Relaxed structures: Ti4In2C

In Ti4In2C, one Ti atom in 16 (13-fold site) was replaced by Zr, Nb or Mo. All runs used one cell of 28 atoms, in which the atoms and the lattice relaxed.

Ti4In2C (I41/amd), relaxed in r2SCAN+D3(BJ)-ATM:
{"group": "I4_1/amd", "origin": 2, "cell": {"a": 4.189, "c": 25.708}, "sites": [["C", "4a", 0, 0.25, 0.875], ["In", "8e", 0, 0.25, 0.2942], ["Ti", "8e", 0, 0.25, 0.1229], ["Ti", "8e", 0, 0.25, 0.7922]]}

Ti4In2C (started in I41/amd), relaxed in HSE06:
{"group": "Fddd", "origin": 2, "cell": {"a": 5.915, "b": 5.917, "c": 25.784}, "sites": [["C", "8b", 0.125, 0.125, 0.625], ["In", "16g", 0.125, 0.125, 0.0444], ["Ti", "16g", 0.125, 0.125, 0.3771], ["Ti", "16g", 0.125, 0.125, 0.5425]]}

Zr substituting for Ti (13-fold site) in Ti4In2C (I41/amd), 1 in 16, relaxed in r2SCAN:
28
Lattice="-4.2128 4.2094 0 -4.2124 -4.209 0 2.1062 2.1045 13.0511" pbc="T T T"
Ti -4.214 -2.107 0
Ti -4.211 2.107 0
C -2.106 2.105 0.012
C -2.106 -2.104 0.081
Ti -6.318 -0.004 0.091
Ti -2.107 0.004 0.091
In -4.213 0 2.126
In 0 0 2.128
Ti -2.106 -2.104 2.203
Ti -2.106 2.105 2.165
In -4.213 -2.109 4.414
Ti -6.312 -0.002 4.368
Ti -2.113 0.003 4.368
In -4.212 2.11 4.414
Ti -2.106 -2.104 6.444
Ti -2.106 2.105 6.443
C -6.323 0.001 6.499
Ti -4.213 0 6.542
C -2.102 0 6.499
Ti 0 0 6.566
Ti -2.146 0 8.622
In -4.212 2.097 8.584
In -0.001 2.112 8.584
Ti -2.067 4.21 8.622
Ti -4.213 0 10.918
Zr 0 0 10.851
In -2.106 -2.104 10.964
In -2.106 2.105 10.965

Zr substituting for Ti (13-fold site) in Ti4In2C (I41/amd), 1 in 16, relaxed in PBEsol:
28
Lattice="-4.1874 4.1842 0 -4.1871 -4.1839 0 2.0936 2.092 12.8779" pbc="T T T"
C -2.094 2.092 0.011
C -2.094 -2.092 0.077
Ti -6.28 -0.003 0.093
Ti -2.094 0.004 0.093
In -4.187 0 2.094
In 0 0 2.096
Ti -2.094 2.092 2.136
Ti -2.094 -2.092 2.173
Ti -6.276 -0.002 4.309
Ti -2.099 0.003 4.309
In -4.188 -2.096 4.359
In -4.186 2.097 4.359
Ti -2.094 -2.092 6.355
C -6.284 0.001 6.414
C -2.091 0 6.414
Ti -2.094 2.092 6.355
Ti -4.187 0 6.462
Ti 0 0 6.486
Ti -2.13 0 8.514
In -4.187 2.085 8.467
In 0 2.099 8.467
Ti -2.057 4.184 8.514
Zr 0 0 10.704
In -2.094 -2.092 10.82
Ti -4.187 0 10.77
In -2.094 2.092 10.822
Ti -2.095 -0.002 12.871
Ti -2.092 4.186 12.871

Zr substituting for Ti (13-fold site) in Ti4In2C (I41/amd), 1 in 16, relaxed in HSE06:
28
Lattice="-4.1963 4.1918 0 -4.1954 -4.1909 0 2.0977 2.0955 13.0095" pbc="T T T"
Ti -4.201 -2.101 0.003
Ti -4.191 2.102 0.003
C -2.098 2.096 0.01
C -2.098 -2.095 0.078
Ti -6.292 -0.005 0.097
Ti -2.099 0.006 0.097
In -4.196 0 2.111
In 0 0 2.117
Ti -2.098 -2.095 2.193
Ti -2.098 2.096 2.152
In -4.193 -2.102 4.406
Ti -6.281 -0.003 4.354
Ti -2.111 0.004 4.354
In -4.198 2.103 4.406
Ti -2.098 -2.095 6.431
Ti -2.098 2.096 6.419
C -6.298 0.001 6.476
Ti -4.196 0 6.533
C -2.094 0 6.476
Ti 0 0 6.559
Ti -2.13 -0.007 8.58
In -4.191 2.086 8.556
In -0.005 2.106 8.556
Ti -2.067 4.199 8.58
Zr 0 0 10.816
In -2.098 -2.095 10.934
Ti -4.196 0 10.873
In -2.098 2.096 10.937

Nb substituting for Ti (13-fold site) in Ti4In2C (I41/amd), 1 in 16, relaxed in r2SCAN:
28
Lattice="-4.1965 4.2066 0 -4.1965 -4.2066 0 2.0983 2.1033 12.9474" pbc="T T T"
Ti -6.293 -0.006 0.049
Ti -2.1 0.006 0.049
C -2.098 -2.103 0.052
In -4.196 0 2.097
In 0 0 2.093
Ti -2.098 2.103 2.123
Ti -2.098 -2.103 2.164
Ti -6.302 -0.005 4.34
Ti -2.091 0.005 4.34
In -4.195 -2.099 4.383
In -4.198 2.099 4.383
Ti -2.098 -2.103 6.425
Ti -2.098 2.103 6.416
Ti -4.196 0 6.532
C -2.097 -0.001 6.476
Ti 0 0 6.523
C -2.1 4.208 6.476
In -4.194 2.098 8.55
In -0.002 2.108 8.55
Ti -2.092 -0.002 8.611
Ti -2.104 4.209 8.611
Ti -4.196 0 10.782
Nb 0 0 10.781
In -2.098 -2.103 10.858
In -2.098 2.103 10.857
C -4.196 0 12.932
Ti -2.098 0 12.905
Ti -2.098 4.207 12.905

Nb substituting for Ti (13-fold site) in Ti4In2C (I41/amd), 1 in 16, relaxed in PBEsol:
28
Lattice="-4.1722 4.1812 0 -4.1722 -4.1812 0 2.0861 2.0906 12.7804" pbc="T T T"
C -2.086 -2.091 0.045
Ti -6.257 -0.005 0.054
Ti -2.088 0.005 0.054
Ti -2.086 -2.091 2.134
In -4.172 0 2.067
In 0 0 2.063
Ti -2.086 2.091 2.1
In -4.171 -2.086 4.33
Ti -6.266 -0.005 4.282
Ti -2.079 0.005 4.282
In -4.174 2.086 4.33
Ti -2.086 -2.091 6.335
Ti -2.086 2.091 6.329
C -2.085 -0.001 6.391
Ti 0 0 6.443
C -2.088 4.182 6.391
Ti -4.172 0 6.451
In -4.171 2.088 8.435
In -0.002 2.093 8.435
Ti -2.085 -0.002 8.501
Ti -2.087 4.183 8.501
Ti -4.172 0 10.647
Nb 0 0 10.642
In -2.086 -2.091 10.721
In -2.086 2.091 10.72
Ti -2.087 0 12.737
Ti -2.085 4.181 12.737
C -4.172 0 12.767

Nb substituting for Ti (13-fold site) in Ti4In2C (I41/amd), 1 in 16, relaxed in HSE06:
28
Lattice="-4.1776 4.1848 0 -4.1769 -4.1841 0 2.0884 2.0921 12.9256" pbc="T T T"
C -2.088 -2.092 0.051
Ti -6.264 -0.009 0.053
Ti -2.091 0.009 0.053
In -4.177 0 2.091
In 0 0 2.081
Ti -2.089 2.092 2.101
Ti -2.088 -2.092 2.153
Ti -6.288 -0.007 4.331
Ti -2.067 0.007 4.331
In -4.167 -2.08 4.382
In -4.187 2.081 4.382
Ti -2.088 -2.092 6.432
Ti -2.089 2.092 6.403
Ti -4.177 0 6.548
C -2.086 -0.001 6.464
Ti 0 0 6.503
C -2.092 4.186 6.464
In -4.17 2.097 8.534
In -0.007 2.088 8.534
Ti -2.086 -0.008 8.583
Ti -2.092 4.193 8.583
In -2.088 -2.092 10.849
Ti -4.177 0 10.76
Nb 0 0 10.766
In -2.089 2.092 10.845
C -4.177 0 12.906
Ti -2.092 0.002 12.887
Ti -2.086 4.183 12.887

Mo substituting for Ti (13-fold site) in Ti4In2C (I41/amd), 1 in 16, relaxed in r2SCAN:
28
Lattice="-4.1965 4.2062 0 -4.1971 -4.2068 0 2.0986 2.1034 12.8295" pbc="T T T"
C -2.099 -2.103 0.008
Ti -6.293 0 0.005
Ti -2.1 0 0.005
Ti -2.099 -2.103 2.113
In -4.197 0 2.066
In 0 0 2.058
Ti -2.098 2.103 2.099
In -4.193 -2.098 4.348
Ti -6.307 -0.004 4.305
Ti -2.087 0.004 4.305
In -4.201 2.098 4.348
Ti -2.099 -2.103 6.391
C -2.1 -0.002 6.445
Ti -2.098 2.103 6.38
C -2.097 4.208 6.445
Ti -4.197 0 6.499
Ti 0 0 6.49
In -4.194 2.09 8.497
In -0.002 2.116 8.497
Ti -2.061 -0.002 8.59
Ti -2.136 4.208 8.59
In -2.099 -2.103 10.747
Ti -4.197 0 10.661
Mo 0 0 10.669
In -2.098 2.103 10.745
Ti -2.105 0 12.749
Ti -2.092 4.206 12.749
C -4.197 0 12.811

Mo substituting for Ti (13-fold site) in Ti4In2C (I41/amd), 1 in 16, relaxed in PBEsol:
28
Lattice="-4.1723 4.1811 0 -4.1726 -4.1814 0 2.0863 2.0907 12.6674" pbc="T T T"
C -2.086 -2.091 0.007
Ti -6.257 -0.001 0.013
Ti -2.088 0.001 0.013
In -4.172 0 2.036
In 0 0 2.029
Ti -2.086 -2.091 2.088
Ti -2.086 2.091 2.079
Ti -6.269 -0.005 4.248
Ti -2.076 0.005 4.248
In -4.169 -2.085 4.295
In -4.176 2.085 4.295
Ti -2.086 -2.091 6.302
Ti -2.086 2.091 6.293
Ti -4.172 0 6.418
C -2.087 -0.001 6.361
Ti 0 0 6.407
C -2.085 4.182 6.361
In -4.171 2.082 8.385
In -0.002 2.099 8.385
Ti -2.056 -0.002 8.479
Ti -2.116 4.183 8.479
Ti -4.172 0 10.53
Mo 0 0 10.54
In -2.086 -2.091 10.614
In -2.086 2.091 10.613
C -4.172 0 12.648
Ti -2.092 0 12.588
Ti -2.08 4.181 12.588

Mo substituting for Ti (13-fold site) in Ti4In2C (I41/amd), 1 in 16, relaxed in r2SCAN+D3(BJ)-ATM:
28
Lattice="-4.1833 4.1942 0 -4.1838 -4.1947 0 2.0919 2.0973 12.7684" pbc="T T T"
C -2.092 -2.097 0.01
Ti -6.274 -0.001 0.007
Ti -2.093 0 0.007
Ti -2.092 -2.097 2.109
In -4.184 0 2.057
In 0 0 2.05
Ti -2.092 2.097 2.096
In -4.18 -2.093 4.326
Ti -6.286 -0.004 4.278
Ti -2.081 0.004 4.278
In -4.187 2.092 4.326
Ti -2.092 2.097 6.347
Ti -2.092 -2.097 6.357
C -2.093 -0.001 6.413
C -2.09 4.196 6.413
Ti -4.184 0 6.468
Ti 0 0 6.459
In -4.181 2.084 8.456
In -0.002 2.11 8.456
Ti -2.055 -0.002 8.553
Ti -2.128 4.196 8.553
Ti -4.184 0 10.607
Mo 0 0 10.614
In -2.092 -2.097 10.695
In -2.092 2.097 10.693
Ti -2.098 0 12.687
Ti -2.086 4.194 12.687
C -4.184 0 12.751

Mo substituting for Ti (13-fold site) in Ti4In2C (I41/amd), 1 in 16, relaxed in HSE06:
28
Lattice="-4.1738 4.1842 0 -4.1746 -4.185 0 2.0873 2.0925 12.8162" pbc="T T T"
C -2.087 -2.092 0.004
Ti -6.26 0 0.005
Ti -2.089 -0.001 0.005
In 0 0 2.05
Ti -2.087 -2.092 2.099
In -4.174 0 2.061
Ti -2.087 2.092 2.083
In -4.167 -2.084 4.35
Ti -6.282 -0.003 4.296
Ti -2.066 0.002 4.296
In -4.182 2.083 4.35
Ti -2.087 -2.092 6.396
C -2.088 -0.001 6.44
Ti -2.087 2.092 6.377
C -2.085 4.186 6.44
Ti -4.174 0 6.504
Ti 0 0 6.481
In -4.17 2.081 8.485
In -0.004 2.103 8.485
Ti -2.047 -0.005 8.579
Ti -2.127 4.189 8.579
In -2.087 -2.092 10.745
Ti -4.174 0 10.65
Mo 0 0 10.651
In -2.087 2.092 10.742
Ti -2.096 0.001 12.738
Ti -2.078 4.183 12.738
C -4.174 0 12.798
